Relaxed structures from a DFT study of the step Cl* + H* → HCl(g) (at neighbouring atoms of two dimers in one row (Ge-Cl and Ge-H)) on otherwise clean Si(001)-2×1

They can include metastable forms, forms that only their symmetry keeps from distorting, and reference structures, such as a clean host or a free molecule. Many lattices were held, and may come from another functional. Learned potentials proposed many of the starting structures, and made any amorphous part.

A slab (1 Cl, 2 Ge, 33 H and 110 Si atoms), relaxed in r2SCAN+rVV10 with the first 64 atoms held:
146
Lattice="15.3748 0 0 0 15.3748 0 0 0 21" pbc="T T F"
H 1.922 0.789 4.75
H 5.766 0.789 4.75
H 9.609 0.789 4.75
H 13.453 0.789 4.75
H 1.922 3.055 4.75
H 5.766 3.055 4.75
H 9.609 3.055 4.75
H 13.453 3.055 4.75
H 1.922 4.633 4.75
H 5.766 4.633 4.75
H 9.609 4.633 4.75
H 13.453 4.633 4.75
H 1.922 6.899 4.75
H 5.766 6.899 4.75
H 9.609 6.899 4.75
H 13.453 6.899 4.75
H 1.922 8.476 4.75
H 5.766 8.476 4.75
H 9.609 8.476 4.75
H 13.453 8.476 4.75
H 1.922 10.742 4.75
H 5.766 10.742 4.75
H 9.609 10.742 4.75
H 13.453 10.742 4.75
H 1.922 12.32 4.75
H 5.766 12.32 4.75
H 9.609 12.32 4.75
H 13.453 12.32 4.75
H 1.922 14.586 4.75
H 5.766 14.586 4.75
H 9.609 14.586 4.75
H 13.453 14.586 4.75
Si 1.922 1.922 5.718
Si 5.766 1.922 5.718
Si 9.609 1.922 5.718
Si 13.453 1.922 5.718
Si 1.922 5.766 5.718
Si 5.766 5.766 5.718
Si 9.609 5.766 5.718
Si 13.453 5.766 5.718
Si 1.922 9.609 5.718
Si 5.766 9.609 5.718
Si 9.609 9.609 5.718
Si 13.453 9.609 5.718
Si 1.922 13.453 5.718
Si 5.766 13.453 5.718
Si 9.609 13.453 5.718
Si 13.453 13.453 5.718
Si 0 1.922 7.077
Si 3.844 1.922 7.077
Si 7.687 1.922 7.077
Si 11.531 1.922 7.077
Si 0 5.766 7.077
Si 3.844 5.766 7.077
Si 7.687 5.766 7.077
Si 11.531 5.766 7.077
Si 0 9.609 7.077
Si 3.844 9.609 7.077
Si 7.687 9.609 7.077
Si 11.531 9.609 7.077
Si 0 13.453 7.077
Si 3.844 13.453 7.077
Si 7.687 13.453 7.077
Si 11.531 13.453 7.077
Si 3.899 0.004 8.423
Si 11.59 -0.001 8.432
Si 15.359 0.002 8.428
Si 3.86 3.844 8.435
Si 7.628 3.845 8.436
Si 11.543 3.841 8.437
Si 15.311 3.843 8.43
Si 3.907 7.685 8.427
Si 7.679 7.693 8.446
Si 11.589 7.69 8.439
Si 15.364 7.685 8.432
Si 3.859 11.531 8.43
Si 7.63 11.529 8.433
Si 11.554 11.53 8.43
Si 15.316 11.531 8.427
Si 7.667 15.373 8.433
Si 1.95 0.004 9.686
Si 9.634 0 9.695
Si 1.889 3.846 9.689
Si 9.58 3.852 9.703
Si 1.956 7.684 9.689
Si 9.646 7.692 9.724
Si 1.893 11.529 9.687
Si 9.591 11.512 9.69
Si 5.78 0.016 9.873
Si 13.484 0.009 9.879
Si 13.424 3.843 9.886
Si 5.736 3.851 9.891
Si 5.787 7.675 9.884
Si 13.487 7.676 9.881
Si 5.737 11.527 9.882
Si 13.432 11.527 9.88
Si 1.918 1.923 11.013
Si 9.605 1.918 11.025
Si 1.922 5.765 11.021
Si 9.594 5.763 11.038
Si 1.924 9.607 11.012
Si 9.611 13.434 10.998
Si 1.918 13.454 11.006
Si 9.603 9.63 11.058
Si 5.757 1.927 11.295
Si 13.451 1.923 11.296
Si 5.773 5.764 11.311
Si 13.446 5.758 11.297
Si 5.738 9.6 11.28
Si 13.471 9.6 11.277
Si 5.725 13.468 11.262
Si 13.473 13.459 11.271
Si 3.73 1.821 12.547
Si 11.423 1.826 12.55
Si 0.103 2.031 12.549
Si 0.099 5.655 12.548
Si 7.807 5.677 12.543
Si 7.759 9.581 12.508
Si 0.11 9.708 12.541
Si 0.109 13.348 12.542
Si 7.754 13.466 12.48
Si 3.722 13.567 12.546
Si 11.449 13.566 12.512
Si 7.776 2.057 12.562
Si 3.74 5.875 12.555
Si 11.425 5.875 12.557
Si 11.477 9.444 12.564
Si 3.73 9.494 12.554
Si 0.989 0.004 13.281
Si 8.696 0.06 13.276
Si 2.85 3.85 13.287
Si 10.525 3.856 13.275
Si 0.989 7.679 13.282
Si 2.851 11.528 13.275
Si 10.758 11.5 13.292
Ge 8.484 7.653 13.737
Ge 8.372 11.531 13.738
Si 3.213 0.006 14.009
Si 0.623 3.843 14.009
Si 8.306 3.864 13.991
Si 3.211 7.684 14.017
Si 0.627 11.528 13.994
Si 10.918 15.368 13.992
Si 10.961 7.664 14.063
H 8.017 11.576 15.227
Cl 7.474 7.722 15.692

A slab (1 Cl, 2 Ge, 33 H and 110 Si atoms), relaxed in rev-vdW-DF2 with the first 64 atoms held:
146
Lattice="15.3748 0 0 0 15.3748 0 0 0 21" pbc="T T F"
H 1.922 0.789 4.75
H 5.766 0.789 4.75
H 9.609 0.789 4.75
H 13.453 0.789 4.75
H 1.922 3.055 4.75
H 5.766 3.055 4.75
H 9.609 3.055 4.75
H 13.453 3.055 4.75
H 1.922 4.633 4.75
H 5.766 4.633 4.75
H 9.609 4.633 4.75
H 13.453 4.633 4.75
H 1.922 6.899 4.75
H 5.766 6.899 4.75
H 9.609 6.899 4.75
H 13.453 6.899 4.75
H 1.922 8.476 4.75
H 5.766 8.476 4.75
H 9.609 8.476 4.75
H 13.453 8.476 4.75
H 1.922 10.742 4.75
H 5.766 10.742 4.75
H 9.609 10.742 4.75
H 13.453 10.742 4.75
H 1.922 12.32 4.75
H 5.766 12.32 4.75
H 9.609 12.32 4.75
H 13.453 12.32 4.75
H 1.922 14.586 4.75
H 5.766 14.586 4.75
H 9.609 14.586 4.75
H 13.453 14.586 4.75
Si 1.922 1.922 5.718
Si 5.766 1.922 5.718
Si 9.609 1.922 5.718
Si 13.453 1.922 5.718
Si 1.922 5.766 5.718
Si 5.766 5.766 5.718
Si 9.609 5.766 5.718
Si 13.453 5.766 5.718
Si 1.922 9.609 5.718
Si 5.766 9.609 5.718
Si 9.609 9.609 5.718
Si 13.453 9.609 5.718
Si 1.922 13.453 5.718
Si 5.766 13.453 5.718
Si 9.609 13.453 5.718
Si 13.453 13.453 5.718
Si 0 1.922 7.077
Si 3.844 1.922 7.077
Si 7.687 1.922 7.077
Si 11.531 1.922 7.077
Si 0 5.766 7.077
Si 3.844 5.766 7.077
Si 7.687 5.766 7.077
Si 11.531 5.766 7.077
Si 0 9.609 7.077
Si 3.844 9.609 7.077
Si 7.687 9.609 7.077
Si 11.531 9.609 7.077
Si 0 13.453 7.077
Si 3.844 13.453 7.077
Si 7.687 13.453 7.077
Si 11.531 13.453 7.077
Si 3.898 0.003 8.435
Si 11.59 -0.001 8.444
Si 15.36 0.002 8.439
Si 3.859 3.844 8.446
Si 7.627 3.845 8.449
Si 11.543 3.841 8.448
Si 15.31 3.843 8.443
Si 3.907 7.684 8.439
Si 11.59 7.69 8.45
Si 15.364 7.685 8.443
Si 3.859 11.532 8.441
Si 7.632 11.529 8.445
Si 11.553 11.531 8.441
Si 15.316 11.531 8.439
Si 7.668 15.373 8.444
Si 7.678 7.693 8.457
Si 1.948 0.003 9.711
Si 9.634 0.001 9.72
Si 1.89 3.847 9.713
Si 9.582 3.853 9.727
Si 1.956 7.684 9.714
Si 9.646 7.692 9.746
Si 1.894 11.529 9.712
Si 9.593 11.512 9.715
Si 5.782 0.017 9.891
Si 13.485 0.01 9.897
Si 13.422 3.845 9.904
Si 5.735 3.852 9.91
Si 5.787 7.675 9.903
Si 13.488 7.675 9.899
Si 5.736 11.527 9.899
Si 13.43 11.527 9.899
Si 1.918 1.923 11.049
Si 1.923 9.607 11.049
Si 9.611 13.434 11.036
Si 1.918 13.454 11.042
Si 9.606 1.92 11.062
Si 1.923 5.765 11.057
Si 9.595 5.764 11.075
Si 9.602 9.628 11.092
Si 5.758 1.927 11.321
Si 13.451 1.925 11.321
Si 5.772 5.765 11.339
Si 13.444 5.759 11.324
Si 5.735 9.601 11.304
Si 13.468 9.6 11.301
Si 5.723 13.469 11.286
Si 13.473 13.46 11.296
Si 7.753 9.578 12.548
Si 7.748 13.472 12.521
Si 3.736 1.812 12.59
Si 11.43 1.82 12.594
Si 0.097 2.04 12.592
Si 7.771 2.071 12.604
Si 0.093 5.647 12.59
Si 7.802 5.664 12.586
Si 3.745 5.886 12.6
Si 11.43 5.887 12.603
Si 11.479 9.429 12.605
Si 3.735 9.485 12.598
Si 0.102 9.717 12.583
Si 0.103 13.339 12.585
Si 3.728 13.576 12.591
Si 11.454 13.581 12.555
Si 0.989 0.003 13.324
Si 8.703 0.069 13.323
Si 2.848 3.851 13.33
Si 10.52 3.857 13.322
Si 0.99 7.68 13.325
Si 2.849 11.528 13.32
Si 10.767 11.503 13.34
Ge 8.489 7.647 13.79
Ge 8.365 11.533 13.795
Si 3.229 0.007 14.095
Si 0.606 3.845 14.094
Si 8.286 3.866 14.08
Si 3.227 7.685 14.105
Si 0.607 11.527 14.082
Si 10.941 15.372 14.081
Si 10.987 7.663 14.159
H 8.007 11.577 15.299
Cl 7.438 7.723 15.749

A slab (1 Cl, 2 Ge, 33 H and 110 Si atoms), relaxed in PBEsol with the first 64 atoms held:
146
Lattice="15.3748 0 0 0 15.3748 0 0 0 21" pbc="T T F"
H 1.922 0.789 4.75
H 5.766 0.789 4.75
H 9.609 0.789 4.75
H 13.453 0.789 4.75
H 1.922 3.055 4.75
H 5.766 3.055 4.75
H 9.609 3.055 4.75
H 13.453 3.055 4.75
H 1.922 4.633 4.75
H 5.766 4.633 4.75
H 9.609 4.633 4.75
H 13.453 4.633 4.75
H 1.922 6.899 4.75
H 5.766 6.899 4.75
H 9.609 6.899 4.75
H 13.453 6.899 4.75
H 1.922 8.476 4.75
H 5.766 8.476 4.75
H 9.609 8.476 4.75
H 13.453 8.476 4.75
H 1.922 10.742 4.75
H 5.766 10.742 4.75
H 9.609 10.742 4.75
H 13.453 10.742 4.75
H 1.922 12.32 4.75
H 5.766 12.32 4.75
H 9.609 12.32 4.75
H 13.453 12.32 4.75
H 1.922 14.586 4.75
H 5.766 14.586 4.75
H 9.609 14.586 4.75
H 13.453 14.586 4.75
Si 1.922 1.922 5.718
Si 5.766 1.922 5.718
Si 9.609 1.922 5.718
Si 13.453 1.922 5.718
Si 1.922 5.766 5.718
Si 5.766 5.766 5.718
Si 9.609 5.766 5.718
Si 13.453 5.766 5.718
Si 1.922 9.609 5.718
Si 5.766 9.609 5.718
Si 9.609 9.609 5.718
Si 13.453 9.609 5.718
Si 1.922 13.453 5.718
Si 5.766 13.453 5.718
Si 9.609 13.453 5.718
Si 13.453 13.453 5.718
Si 0 1.922 7.077
Si 3.844 1.922 7.077
Si 7.687 1.922 7.077
Si 11.531 1.922 7.077
Si 0 5.766 7.077
Si 3.844 5.766 7.077
Si 7.687 5.766 7.077
Si 11.531 5.766 7.077
Si 0 9.609 7.077
Si 3.844 9.609 7.077
Si 7.687 9.609 7.077
Si 11.531 9.609 7.077
Si 0 13.453 7.077
Si 3.844 13.453 7.077
Si 7.687 13.453 7.077
Si 11.531 13.453 7.077
Si 3.903 0.004 8.421
Si 11.594 -0.001 8.432
Si 15.359 0.002 8.427
Si 3.859 3.844 8.434
Si 7.622 3.845 8.436
Si 11.542 3.841 8.436
Si 15.304 3.843 8.43
Si 3.913 7.684 8.426
Si 7.681 7.693 8.445
Si 11.595 7.69 8.438
Si 15.364 7.685 8.431
Si 3.86 11.531 8.429
Si 7.626 11.529 8.432
Si 11.553 11.53 8.429
Si 15.31 11.531 8.427
Si 7.668 15.373 8.432
Si 1.951 0.004 9.684
Si 9.636 0 9.695
Si 1.886 3.846 9.687
Si 9.577 3.853 9.702
Si 1.959 7.684 9.686
Si 9.649 7.694 9.723
Si 1.892 11.529 9.686
Si 9.589 11.51 9.688
Si 5.783 0.017 9.87
Si 13.487 0.011 9.878
Si 13.419 3.844 9.885
Si 5.732 3.852 9.891
Si 5.792 7.675 9.883
Si 13.49 7.674 9.881
Si 5.735 11.525 9.882
Si 13.427 11.527 9.88
Si 1.917 1.923 11.015
Si 9.604 1.919 11.027
Si 1.921 5.765 11.021
Si 9.596 5.764 11.042
Si 1.922 9.607 11.014
Si 9.61 13.432 10.999
Si 1.917 13.454 11.008
Si 9.604 9.631 11.063
Si 5.756 1.927 11.289
Si 13.45 1.924 11.291
Si 5.774 5.765 11.308
Si 13.444 5.758 11.293
Si 5.737 9.598 11.277
Si 13.47 9.599 11.272
Si 5.718 13.469 11.253
Si 13.473 13.46 11.265
Si 3.733 1.805 12.545
Si 11.426 1.811 12.548
Si 0.099 2.047 12.547
Si 0.096 5.638 12.544
Si 7.806 5.662 12.544
Si 3.743 5.892 12.55
Si 7.755 9.576 12.512
Si 0.106 9.723 12.538
Si 0.106 13.332 12.54
Si 7.746 13.466 12.471
Si 3.723 13.584 12.546
Si 11.451 13.588 12.506
Si 7.771 2.078 12.557
Si 11.429 5.889 12.559
Si 11.48 9.425 12.561
Si 3.732 9.477 12.55
Si 1.004 0.004 13.232
Si 8.715 0.07 13.226
Si 2.834 3.852 13.237
Si 10.505 3.856 13.226
Si 1.004 7.678 13.233
Si 2.836 11.528 13.225
Si 10.747 11.502 13.236
Ge 8.494 7.643 13.737
Ge 8.376 11.534 13.728
Si 3.211 0.007 14.034
Si 0.624 3.844 14.032
Si 8.303 3.865 14.016
Si 3.211 7.683 14.038
Si 0.626 11.528 14.019
Si 10.92 15.37 14.018
Si 10.963 7.663 14.087
H 8.052 11.583 15.233
Cl 7.515 7.701 15.709
